Relaxed surfaces of BeNi5Ge3 (P63/mcm)

Miller indices refer to the conventional cell with roughly a = 6.8 Å, c = 4.9 Å. A slab's termination, or an adsorbate's site, needn't be the most stable one. Unless it was free, the lattice is the bulk crystal's, which may come from another functional.

A (10-10) slab (4 Be, 12 Ge and 20 Ni atoms), relaxed in RPBE with the first 12 atoms held:
36
Lattice="5.023 0 0 0 7.056 0 0 0 24.6898" pbc="T T F"
Ni 1.256 0.983 10.993
Ni 3.767 6.073 10.993
Ni 0 3.528 11.326
Ni 2.511 3.528 11.326
Ge 3.767 1.328 11.589
Ge 1.256 5.728 11.589
Ge 1.256 2.2 13.101
Ge 3.767 4.856 13.101
Ni 0 0 13.363
Ni 2.511 0 13.363
Ni 3.767 2.545 13.697
Ni 1.256 4.511 13.697
Ge 3.767 1.488 6.903
Ge 1.256 5.568 6.903
Ni 1.256 0.89 7.248
Ni 3.767 6.166 7.248
Ni 0 3.528 7.471
Ni 2.511 3.528 7.471
Be 0 0 9.034
Be 2.511 0 9.034
Ge 1.256 2.488 9.194
Ge 3.767 4.568 9.194
Ni 3.767 1.998 9.395
Ni 1.256 5.058 9.395
Ni 1.256 1.53 15.295
Ni 3.767 5.526 15.295
Ge 3.767 1.04 15.495
Ge 1.256 6.016 15.495
Be 0 3.528 15.656
Be 2.511 3.528 15.656
Ni 0 0 17.219
Ni 2.511 0 17.219
Ni 3.767 2.638 17.442
Ni 1.256 4.418 17.442
Ge 1.256 2.04 17.786
Ge 3.767 5.016 17.786

A (10-10) slab (4 Be, 12 Ge and 20 Ni atoms), relaxed in RPBE with the first 18 atoms held:
36
Lattice="5.023 0 0 0 7.056 0 0 0 24.6898" pbc="T T F"
Ge 3.767 1.488 5.653
Ge 1.256 5.568 5.653
Ni 1.256 0.89 5.998
Ni 3.767 6.166 5.998
Ni 0 3.528 6.221
Ni 2.511 3.528 6.221
Be 0 0 7.784
Be 2.511 0 7.784
Ge 1.256 2.488 7.944
Ge 3.767 4.568 7.944
Ni 3.767 1.998 8.145
Ni 1.256 5.058 8.145
Ni 1.256 0.983 9.743
Ni 3.767 6.073 9.743
Ni 0 3.528 10.076
Ni 2.511 3.528 10.076
Ge 3.767 1.328 10.339
Ge 1.256 5.728 10.339
Ge 1.256 2.182 11.777
Ge 3.767 4.874 11.777
Ni 0 0 12.079
Ni 2.511 0 12.079
Ni 3.767 2.646 12.512
Ni 1.256 4.41 12.512
Ni 1.256 1.552 13.989
Ni 3.767 5.504 13.989
Ge 3.767 1.028 14.211
Ge 1.256 6.028 14.211
Be 0 3.528 14.441
Be 2.511 3.528 14.441
Ni 0 0 15.938
Ni 2.511 0 15.938
Ni 3.767 2.617 16.203
Ni 1.256 4.439 16.203
Ge 1.256 2.044 16.498
Ge 3.767 5.012 16.498

A (10-10) slab with H added as an adsorbate (8 Be, 24 Ge, 1 H and 40 Ni atoms), relaxed in RPBE with the first 36 atoms held:
73
Lattice="5.023 7.056 0 -5.023 7.056 0 0 0 24.6898" pbc="T T F"
Ge -3.767 5.568 5.653
Ge 1.256 5.568 5.653
Ge -1.256 8.544 5.653
Ge 3.767 8.544 5.653
Ni -1.256 6.166 5.998
Ni 3.767 6.166 5.998
Ni -3.767 7.946 5.998
Ni 1.256 7.946 5.998
Ni -2.511 3.528 6.221
Ni 0 3.528 6.221
Ni 2.511 3.528 6.221
Ni 0 10.584 6.221
Be 0 0 7.784
Be -2.511 7.056 7.784
Be 0 7.056 7.784
Be 2.511 7.056 7.784
Ge 1.256 2.488 7.944
Ge -1.256 4.568 7.944
Ge 1.256 9.544 7.944
Ge -1.256 11.624 7.944
Ni -1.256 1.998 8.145
Ni 1.256 5.058 8.145
Ni -1.256 9.054 8.145
Ni 1.256 12.114 8.145
Ni -1.256 6.073 9.743
Ni 3.767 6.073 9.743
Ni -3.767 8.039 9.743
Ni 1.256 8.039 9.743
Ni -2.511 3.528 10.076
Ni 0 3.528 10.076
Ni 2.511 3.528 10.076
Ni 0 10.584 10.076
Ge -3.767 5.728 10.339
Ge 1.256 5.728 10.339
Ge -1.256 8.384 10.339
Ge 3.767 8.384 10.339
Ge 1.192 2.232 11.813
Ge -1.254 4.861 11.802
Ge 1.21 9.227 11.769
Ge -1.264 11.917 11.845
Ni -0.058 14.025 12.048
Ni -0.06 6.975 12.05
Ni 2.459 7.1 12.083
Ni -2.582 7.206 12.063
Ni -1.35 2.597 12.497
Ni 1.304 4.501 12.489
Ni -1.194 9.653 12.483
Ni 1.401 11.45 12.512
Ni 0.801 1.584 14.014
Ni -1.599 5.628 13.968
Ni 1.019 8.619 13.979
Ni 3.45 5.433 14.124
Ge -4.08 6.058 14.136
Ge 0.943 6.071 14.241
Ge 3.458 8.012 14.206
Be 2.302 3.41 14.309
Be -0.172 3.722 14.255
Ge -1.72 8.178 14.285
Be -0.11 10.605 14.331
Be 2.354 10.63 14.55
Ni -0.319 7.252 15.873
Ni -1.024 2.587 15.971
Ni 4.802 7.058 16.029
Ni 2.208 7.157 15.98
Ni 1.196 4.342 16.099
Ni -2.787 6.727 16.078
Ni -1.407 9.943 16.137
Ni 0.675 11.645 16.183
Ge -1.211 4.943 16.383
Ge 1.051 9.272 16.438
Ge 1.314 1.96 16.499
Ge 3.374 5.195 16.744
H -4.078 6.142 16.95

A (10-10) slab with S added as an adsorbate (8 Be, 24 Ge, 40 Ni and 1 S atoms), relaxed in RPBE with the first 36 atoms held:
73
Lattice="5.023 7.056 0 -5.023 7.056 0 0 0 24.6898" pbc="T T F"
Ge -3.767 5.568 5.653
Ge 1.256 5.568 5.653
Ge -1.256 8.544 5.653
Ge 3.767 8.544 5.653
Ni -1.256 6.166 5.998
Ni 3.767 6.166 5.998
Ni -3.767 7.946 5.998
Ni 1.256 7.946 5.998
Ni -2.511 3.528 6.221
Ni 0 3.528 6.221
Ni 2.511 3.528 6.221
Ni 0 10.584 6.221
Be 0 0 7.784
Be -2.511 7.056 7.784
Be 0 7.056 7.784
Be 2.511 7.056 7.784
Ge 1.256 2.488 7.944
Ge -1.256 4.568 7.944
Ge 1.256 9.544 7.944
Ge -1.256 11.624 7.944
Ni -1.256 1.998 8.145
Ni 1.256 5.058 8.145
Ni -1.256 9.054 8.145
Ni 1.256 12.114 8.145
Ni -1.256 6.073 9.743
Ni 3.767 6.073 9.743
Ni -3.767 8.039 9.743
Ni 1.256 8.039 9.743
Ni -2.511 3.528 10.076
Ni 0 3.528 10.076
Ni 2.511 3.528 10.076
Ni 0 10.584 10.076
Ge -3.767 5.728 10.339
Ge 1.256 5.728 10.339
Ge -1.256 8.384 10.339
Ge 3.767 8.384 10.339
Ge 1.256 2.172 11.774
Ge -1.258 4.852 11.758
Ge -1.254 11.908 11.758
Ge 1.256 9.194 11.868
Ni -2.501 7.054 12.032
Ni 5.012 7.054 12.032
Ni 0.001 7.055 12.147
Ni 2.51 7.055 12.147
Ni -1.244 2.623 12.535
Ni 1.256 4.406 12.456
Ni -1.268 9.679 12.535
Ni 1.256 11.444 12.516
Ni -1.324 5.449 13.981
Ni 3.836 5.449 13.981
Ni -3.767 8.582 13.98
Ge 1.256 6.04 14.141
Ge -3.767 6.098 14.13
Ge -1.25 7.97 14.188
Ge 3.761 7.97 14.188
Ni 1.256 8.736 14.24
Be 0.008 3.478 14.421
Be -2.501 3.564 14.423
Be -2.52 10.534 14.421
Be -0.01 10.62 14.423
Ni -0.033 6.808 15.962
Ni 2.545 6.808 15.962
Ni -2.528 7.029 16.015
Ni 0.017 14.085 16.015
Ni -1.489 2.353 16.111
Ni 1.256 4.47 16.104
Ni -1.022 9.409 16.111
Ni 1.256 10.899 16.346
Ge 1.256 2.099 16.431
Ge -1.286 4.754 16.399
Ge -1.225 11.81 16.399
Ge 1.256 8.595 16.934
S -3.767 5.818 17.464

A (10-10) slab with S added as an adsorbate (8 Be, 24 Ge, 40 Ni and 1 S atoms), relaxed in RPBE with the first 36 atoms held:
73
Lattice="5.023 7.056 0 -5.023 7.056 0 0 0 24.6898" pbc="T T F"
Ge -3.767 5.568 5.653
Ge 1.256 5.568 5.653
Ge -1.256 8.544 5.653
Ge 3.767 8.544 5.653
Ni -1.256 6.166 5.998
Ni 3.767 6.166 5.998
Ni -3.767 7.946 5.998
Ni 1.256 7.946 5.998
Ni -2.511 3.528 6.221
Ni 0 3.528 6.221
Ni 2.511 3.528 6.221
Ni 0 10.584 6.221
Be 0 0 7.784
Be -2.511 7.056 7.784
Be 0 7.056 7.784
Be 2.511 7.056 7.784
Ge 1.256 2.488 7.944
Ge -1.256 4.568 7.944
Ge 1.256 9.544 7.944
Ge -1.256 11.624 7.944
Ni -1.256 1.998 8.145
Ni 1.256 5.058 8.145
Ni -1.256 9.054 8.145
Ni 1.256 12.114 8.145
Ni -1.256 6.073 9.743
Ni 3.767 6.073 9.743
Ni -3.767 8.039 9.743
Ni 1.256 8.039 9.743
Ni -2.511 3.528 10.076
Ni 0 3.528 10.076
Ni 2.511 3.528 10.076
Ni 0 10.584 10.076
Ge -3.767 5.728 10.339
Ge 1.256 5.728 10.339
Ge -1.256 8.384 10.339
Ge 3.767 8.384 10.339
Ge 1.253 2.164 11.791
Ge -1.256 4.866 11.788
Ge -1.256 11.897 11.769
Ge 1.202 9.237 11.894
Ni -2.557 7.098 12.037
Ni 2.454 7.126 12.039
Ni -0.05 7.049 12.084
Ni -0.054 14.016 12.1
Ni -1.089 2.614 12.493
Ni 1.302 4.412 12.498
Ni -1.364 9.661 12.53
Ni 1.296 11.511 12.461
Ni 1.059 1.505 14.026
Ni -1.519 5.517 13.996
Ni 3.397 5.454 13.96
Ge 1.002 6.16 14.105
Ge 3.476 8.007 14.126
Ge -1.513 8.021 14.244
Be 2.475 10.507 14.247
Ge -4.051 5.937 14.266
Ni 0.923 8.75 14.257
Be -0.227 10.706 14.328
Be -0.117 3.578 14.355
Be 2.386 3.419 14.497
Ni 4.789 7.146 15.886
Ni 1.054 4.592 15.998
Ni -2.713 6.858 16.012
Ni -0.21 6.901 16.005
Ni 2.337 6.863 15.979
Ni 1.235 11.056 16.036
Ni -1.646 2.401 16.091
Ni -0.923 9.475 16.223
Ge 0.83 2.215 16.42
Ge -1.431 4.805 16.426
Ge -1.311 11.894 16.397
Ge 1.233 8.744 16.907
S -2.371 8.416 17.593

A (10-10) slab (8 Be, 24 Ge and 40 Ni atoms), relaxed in RPBE with the first 36 atoms held:
72
Lattice="5.023 7.056 0 -5.023 7.056 0 0 0 24.6898" pbc="T T F"
Ge -3.767 5.568 5.653
Ge 1.256 5.568 5.653
Ge -1.256 8.544 5.653
Ge 3.767 8.544 5.653
Ni -1.256 6.166 5.998
Ni 3.767 6.166 5.998
Ni -3.767 7.946 5.998
Ni 1.256 7.946 5.998
Ni -2.511 3.528 6.221
Ni 0 3.528 6.221
Ni 2.511 3.528 6.221
Ni 0 10.584 6.221
Be 0 0 7.784
Be -2.511 7.056 7.784
Be 0 7.056 7.784
Be 2.511 7.056 7.784
Ge 1.256 2.488 7.944
Ge -1.256 4.568 7.944
Ge 1.256 9.544 7.944
Ge -1.256 11.624 7.944
Ni -1.256 1.998 8.145
Ni 1.256 5.058 8.145
Ni -1.256 9.054 8.145
Ni 1.256 12.114 8.145
Ni -1.256 6.073 9.743
Ni 3.767 6.073 9.743
Ni -3.767 8.039 9.743
Ni 1.256 8.039 9.743
Ni -2.511 3.528 10.076
Ni 0 3.528 10.076
Ni 2.511 3.528 10.076
Ni 0 10.584 10.076
Ge -3.767 5.728 10.339
Ge 1.256 5.728 10.339
Ge -1.256 8.384 10.339
Ge 3.767 8.384 10.339
Ge 1.214 2.189 11.788
Ge -1.299 4.867 11.788
Ge 1.212 9.243 11.788
Ge -1.298 11.922 11.787
Ni -0.047 6.95 12.065
Ni -2.558 7.162 12.064
Ni 2.464 7.161 12.064
Ni -0.046 14.005 12.063
Ni -1.244 2.635 12.509
Ni 1.27 4.423 12.509
Ni -1.249 9.689 12.511
Ni 1.26 11.475 12.51
Ni 0.937 1.543 13.989
Ni -1.579 5.505 13.99
Ni 3.447 5.509 13.989
Ni 0.934 8.602 13.99
Ge -4.071 6.005 14.226
Ge 0.952 6.006 14.226
Ge -1.56 8.1 14.226
Ge 3.463 8.103 14.226
Be 2.307 3.487 14.444
Be -0.206 3.564 14.444
Be 2.303 10.541 14.444
Be -0.206 10.623 14.444
Ni -2.795 7.036 15.942
Ni 2.229 7.037 15.941
Ni -0.283 7.068 15.94
Ni 4.74 7.07 15.938
Ni -1.484 2.628 16.211
Ni 1.024 4.424 16.209
Ni -1.472 9.683 16.207
Ni 1.033 11.479 16.21
Ge 1.019 2.033 16.503
Ge -1.493 5.019 16.511
Ge 3.532 5.018 16.505
Ge 1.021 9.089 16.507
